Relaxed structures: Ag2FeGeSe4

In Ag2FeGeSe4, one Ge atom in 4 was replaced by Al or Sb. All runs used one cell of 32 atoms, in which the atoms and the lattice relaxed.

Ag2FeGeSe4 (Pm), spin-polarized, relaxed in r2SCAN:
{"group": "Pm", "cell": {"a": 6.812, "b": 7.968, "c": 7.295, "beta": 90.0}, "sites": [["Ag", "2c", 0.4984, 0.2568, 0.8233], ["Ag", "2c", 0.9984, 0.2431, 0.1767], ["Fe", "1a", 0.4721, 0, 0.3461], ["Fe", "1b", 0.9722, 0.5, 0.6539], ["Ge", "1a", 0.9811, 0, 0.6622], ["Ge", "1b", 0.4812, 0.5, 0.3378], ["Se", "1a", 0.3321, 0, 0.6481], ["Se", "1a", 0.831, 0, 0.367], ["Se", "1b", 0.3311, 0.5, 0.633], ["Se", "1b", 0.8322, 0.5, 0.3519], ["Se", "2c", 0.3819, 0.2529, 0.1718], ["Se", "2c", 0.8819, 0.2472, 0.8282]]}

Ag2FeGeSe4 (started in Pm), spin-polarized, relaxed in PBEsol (doubtful: it relaxed to a cell whose proportions differ from the given one's by over 8%):
{"group": "Pmn2_1", "cell": {"a": 7.872, "b": 7.191, "c": 6.704}, "sites": [["Ag", "4b", 0.2404, 0.1806, 0.9979], ["Fe", "2a", 0, 0.3397, 0.4699], ["Ge", "2a", 0, 0.6652, 0.983], ["Se", "2a", 0, 0.3637, 0.8221], ["Se", "2a", 0, 0.6428, 0.3446], ["Se", "4b", 0.2457, 0.166, 0.381]]}

Ag2FeGeSe4 (Pm), spin-polarized, relaxed in HSE06:
{"group": "Pm", "cell": {"a": 6.85, "b": 8.039, "c": 7.359, "beta": 90.01}, "sites": [["Ag", "2c", 0.4963, 0.2557, 0.1734], ["Ag", "2c", 0.9963, 0.2448, 0.8266], ["Fe", "1a", 0.4743, 0, 0.6491], ["Fe", "1b", 0.9738, 0.5, 0.3508], ["Ge", "1a", 0.9812, 0, 0.3379], ["Ge", "1b", 0.4808, 0.5, 0.6623], ["Se", "1a", 0.3282, 0, 0.3449], ["Se", "1a", 0.8402, 0, 0.6312], ["Se", "1b", 0.3398, 0.5, 0.3689], ["Se", "1b", 0.8277, 0.5, 0.6549], ["Se", "2c", 0.3808, 0.2572, 0.8252], ["Se", "2c", 0.8808, 0.2426, 0.1747]]}

Ag2FeGeSe4 (Pm), spin-polarized, relaxed in HSE12:
{"group": "Pm", "cell": {"a": 6.846, "b": 8.038, "c": 7.358, "beta": 90.01}, "sites": [["Ag", "2c", 0.0036, 0.2445, 0.8266], ["Ag", "2c", 0.5035, 0.2549, 0.1734], ["Fe", "1a", 0.5263, 0, 0.6486], ["Fe", "1b", 0.0256, 0.5, 0.3516], ["Ge", "1a", 0.0196, 0, 0.3373], ["Ge", "1b", 0.5191, 0.5, 0.6625], ["Se", "1a", 0.1588, 0, 0.63], ["Se", "1a", 0.6743, 0, 0.3439], ["Se", "1b", 0.1736, 0.5, 0.6562], ["Se", "1b", 0.6581, 0.5, 0.3698], ["Se", "2c", 0.1189, 0.2418, 0.1751], ["Se", "2c", 0.619, 0.2585, 0.825]]}

Al substituting for Ge in Ag2FeGeSe4 (Pm), 1 in 4, spin-polarized, relaxed in r2SCAN:
32
Lattice="0 -7.3047 -6.8168 0 -7.2999 6.8117 -7.9398 0.0024 6.8142" pbc="T T T"
Ag -2.044 -6.027 -3.409
Fe 0 -9.877 -3.273
Se -1.978 -8.573 -2.604
Se 0 -12.032 -2.254
Se 0 -4.717 -2.267
Ag -5.951 -8.565 0.008
Ag -1.897 -8.595 0.016
Al 0 -12.151 0.139
Ge 0 -4.821 0.124
Fe -3.977 -4.794 0.196
Se -1.976 -13.351 0.8
Se -5.964 -6.049 0.802
Se -1.958 -6.042 0.802
Se -3.949 -9.894 1.14
Se -3.991 -2.591 1.142
Se 0 -2.647 1.104
Se 0 -10 1.169
Ag -5.895 -6.024 3.405
Ag -2.025 -5.987 3.423
Ge -3.972 -9.768 3.537
Ge -3.967 -2.466 3.54
Fe 0 -9.817 3.567
Se -5.962 -8.57 4.21
Se -2.006 -8.54 4.209
Se -5.934 -1.238 4.211
Se -3.955 -11.922 4.576
Se -3.985 -4.619 4.579
Ag -6.042 -8.592 6.83
Ag -1.989 -8.562 6.823
Fe -3.963 -4.792 7.011
Se -5.981 -6.04 7.616
Ag -5.915 -5.984 10.237

Al substituting for Ge in Ag2FeGeSe4 (Pm), 1 in 4, spin-polarized, relaxed in PBEsol (doubtful: it relaxed to a cell whose proportions differ from the given one's by over 8%):
32
Lattice="0 -7.1868 -6.7207 0 -7.1769 6.7102 -7.8658 0.0049 6.7155" pbc="T T T"
Ag -2.024 -5.904 -3.364
Fe 0 -9.664 -3.209
Se -1.909 -8.392 -2.559
Se 0 -11.821 -2.28
Se 0 -4.613 -2.299
Ag -5.918 -8.458 0.006
Ag -1.873 -8.47 0.013
Al 0 -11.959 0.122
Ge 0 -4.763 0.12
Fe -3.936 -4.749 0.196
Se -1.981 -13.161 0.784
Se -5.885 -5.98 0.79
Se -1.991 -5.978 0.802
Se -3.908 -9.753 1.045
Se -3.958 -2.571 1.05
Se 0 -2.574 1.141
Se 0 -9.811 1.183
Ag -5.841 -5.899 3.351
Ag -2.027 -5.866 3.376
Ge -3.936 -9.588 3.473
Fe 0 -9.615 3.534
Ge -3.93 -2.406 3.478
Se -5.957 -8.388 4.156
Se -1.936 -8.365 4.153
Se -5.929 -1.183 4.158
Se -3.911 -11.762 4.545
Se -3.954 -4.581 4.551
Ag -5.992 -8.465 6.728
Ag -1.948 -8.453 6.721
Fe -3.93 -4.744 6.911
Se -5.875 -5.973 7.517
Ag -5.839 -5.861 10.091

Al substituting for Ge in Ag2FeGeSe4 (Pm), 1 in 4, spin-polarized, relaxed in HSE06:
32
Lattice="0 -7.3793 -6.8679 0 -7.3797 6.8684 -7.9493 -0.0002 6.8682" pbc="T T T"
Ag -2.062 -6.085 -3.424
Fe 0 -10.019 -3.304
Se -2.017 -8.666 -2.617
Se 0 -4.824 -2.263
Se 0 -12.214 -2.247
Ag -1.916 -8.692 0.024
Ag -5.96 -8.636 0.026
Ge 0 -4.883 0.117
Al 0 -12.291 0.153
Fe -3.987 -4.828 0.217
Se -1.954 -13.495 0.831
Se -5.995 -6.115 0.83
Se -1.924 -6.106 0.809
Se 0 -2.701 1.047
Se 0 -10.109 1.12
Se -3.96 -9.946 1.189
Se -3.99 -2.567 1.189
Ag -5.888 -6.085 3.444
Ag -2.018 -6.058 3.449
Fe 0 -9.953 3.591
Ge -3.979 -9.855 3.572
Ge -3.97 -2.475 3.572
Se -5.933 -8.667 4.251
Se -2.045 -8.641 4.256
Se -5.904 -1.262 4.256
Se -3.98 -12.018 4.556
Se -3.969 -4.638 4.556
Ag -6.034 -8.692 6.892
Ag -1.989 -8.636 6.895
Fe -3.962 -4.828 7.085
Se -6.025 -6.106 7.677
Ag -5.932 -6.058 10.318

Al substituting for Ge in Ag2FeGeSe4 (Pm), 1 in 4, spin-polarized, relaxed in HSE12:
32
Lattice="0 -7.3883 -6.8633 0 -7.3907 6.8659 -7.9442 -0.0012 6.8646" pbc="T T T"
Ag -2.06 -6.099 -3.417
Fe 0 -10.038 -3.302
Se -2.024 -8.678 -2.615
Se 0 -4.839 -2.258
Se 0 -12.243 -2.243
Ag -1.909 -8.697 0.031
Ag -5.958 -8.645 0.035
Ge 0 -4.897 0.114
Al 0 -12.319 0.15
Fe -3.987 -4.831 0.212
Se -1.95 -13.514 0.834
Se -5.994 -6.124 0.833
Se -1.918 -6.112 0.808
Se 0 -2.718 1.034
Se 0 -10.136 1.108
Se -3.954 -9.95 1.198
Se -3.99 -2.561 1.197
Ag -5.884 -6.1 3.448
Ag -2.018 -6.073 3.452
Fe 0 -9.967 3.589
Ge -3.976 -9.861 3.572
Ge -3.968 -2.471 3.571
Se -5.92 -8.679 4.25
Se -2.053 -8.651 4.257
Se -5.891 -1.262 4.255
Se -3.977 -12.019 4.543
Se -3.967 -4.63 4.542
Ag -6.036 -8.698 6.895
Ag -1.986 -8.647 6.899
Fe -3.957 -4.832 7.077
Se -6.026 -6.114 7.673
Ag -5.926 -6.074 10.317

Sb substituting for Ge in Ag2FeGeSe4 (Pm), 1 in 4, spin-polarized, relaxed in r2SCAN:
32
Lattice="0 -7.3197 -6.8224 0 -7.3294 6.8329 -8.0755 -0.0049 6.8277" pbc="T T T"
Fe 0 -9.841 -3.288
Ag -2.115 -5.996 -3.316
Se -2.036 -8.592 -2.633
Se 0 -4.692 -2.317
Ag -5.993 -8.693 0.031
Ag -1.959 -8.627 -0.025
Ge 0 -4.804 0.085
Sb 0 -12.26 0.182
Fe -3.948 -4.829 0.232
Se -1.929 -6.061 0.772
Se -2.278 -13.518 0.906
Se -5.798 -6.193 0.9
Se -4.114 -2.619 1.147
Se 0 -2.627 1.076
Se -3.961 -9.943 1.152
Se 0 -9.857 1.241
Ag -2.142 -6.015 3.386
Ge -4.035 -9.805 3.546
Ag -5.961 -6.001 3.512
Ge -4.04 -2.481 3.541
Fe 0 -9.751 3.659
Se -6.04 -8.597 4.195
Se -2.086 -8.55 4.248
Se -5.99 -1.226 4.243
Se 0 -4.746 4.361
Se -4.066 -11.934 4.629
Se -4.01 -4.61 4.623
Ag -6.117 -8.632 6.802
Ag -2.082 -8.698 6.859
Fe -4.128 -4.834 7.059
Se -6.147 -6.065 7.6
Ag -5.934 -6.02 10.213

Sb substituting for Ge in Ag2FeGeSe4 (Pm), 1 in 4, spin-polarized, relaxed in PBEsol (doubtful):
32
Lattice="0 -7.1983 -6.7416 0 -7.207 6.7511 -7.945 -0.0044 6.7463" pbc="T T T"
Fe 0 -9.643 -3.262
Ag -2.08 -5.888 -3.281
Se -1.922 -8.409 -2.577
Se 0 -4.6 -2.344
Ag -5.906 -8.558 0.028
Ag -1.864 -8.523 -0.014
Sb 0 -12.094 0.134
Ge 0 -4.751 0.086
Fe -3.897 -4.757 0.212
Se -1.972 -6.005 0.764
Se -5.664 -6.107 0.904
Se -3.885 -9.794 1.08
Se -4.06 -2.591 1.075
Se 0 -2.55 1.104
Se 0 -9.719 1.323
Ag -2.12 -5.893 3.328
Ge -3.966 -9.604 3.515
Ag -5.865 -5.892 3.465
Ge -3.979 -2.401 3.51
Fe 0 -9.573 3.651
Se -6.023 -8.414 4.169
Se -1.968 -8.357 4.215
Se 0 -4.637 4.2
Se -5.977 -1.154 4.21
Se -3.997 -11.776 4.611
Se -3.948 -4.573 4.606
Ag -6.081 -8.528 6.732
Ag -2.039 -8.562 6.774
Fe -4.048 -4.762 6.958
Se -5.973 -6.009 7.51
Se -2.281 -6.112 7.651
Ag -5.825 -5.898 10.075

Sb substituting for Ge in Ag2FeGeSe4 (Pm), 1 in 4, spin-polarized, relaxed in HSE06:
32
Lattice="0 -7.3824 -6.8405 0 -7.3844 6.8426 -8.1721 -0.001 6.8416" pbc="T T T"
Fe 0 -9.943 -3.291
Ag -2.131 -6.065 -3.348
Se -2.105 -8.683 -2.644
Se 0 -12.211 -2.361
Se 0 -4.804 -2.295
Ag -6.064 -8.769 0.039
Ag -2.017 -8.636 -0.021
Ge 0 -4.853 0.09
Sb 0 -12.343 0.219
Fe -3.98 -4.832 0.218
Se -1.92 -6.073 0.801
Se -2.268 -13.606 0.865
Se -5.904 -6.223 0.864
Se 0 -2.676 1.027
Se 0 -9.928 1.139
Se -4.002 -9.969 1.176
Se -4.17 -2.586 1.175
Ag -2.132 -6.087 3.443
Ge -4.084 -9.876 3.547
Ag -6.041 -6.066 3.494
Ge -4.089 -2.493 3.546
Fe 0 -9.89 3.641
Se -6.068 -8.684 4.198
Se -2.139 -8.659 4.25
Se -6.034 -1.275 4.249
Se -4.068 -4.632 4.55
Se -4.104 -12.016 4.551
Ag -6.155 -8.637 6.821
Ag -2.109 -8.77 6.881
Fe -4.192 -4.833 7.06
Se -6.252 -6.074 7.643
Ag -6.04 -6.088 10.284

Sb substituting for Ge in Ag2FeGeSe4 (Pm), 1 in 4, spin-polarized, relaxed in HSE12:
32
Lattice="0 -7.3863 -6.8318 0 -7.3904 6.8362 -8.1828 -0.002 6.834" pbc="T T T"
Fe 0 -9.956 -3.279
Ag -2.133 -6.073 -3.345
Se -2.119 -8.692 -2.64
Se 0 -12.23 -2.324
Se 0 -4.821 -2.284
Ag -6.077 -8.771 0.044
Ag -2.027 -8.63 -0.016
Ge 0 -4.859 0.092
Sb 0 -12.364 0.242
Fe -3.974 -4.822 0.209
Se -1.909 -6.069 0.806
Se -2.283 -13.614 0.862
Se -5.9 -6.225 0.86
Se 0 -2.688 1.019
Se 0 -9.945 1.112
Se -4.009 -9.961 1.182
Se -4.173 -2.573 1.18
Ge -4.089 -9.88 3.544
Ag -6.05 -6.075 3.489
Ag -2.124 -6.099 3.451
Ge -4.094 -2.492 3.541
Fe 0 -9.908 3.628
Se -6.064 -8.694 4.194
Se -2.149 -8.674 4.244
Se -6.034 -1.285 4.241
Se -4.11 -12.018 4.528
Se -4.072 -4.629 4.526
Ag -6.156 -8.632 6.818
Ag -2.106 -8.773 6.878
Fe -4.209 -4.824 7.043
Se -6.274 -6.071 7.64
Ag -6.059 -6.101 10.285
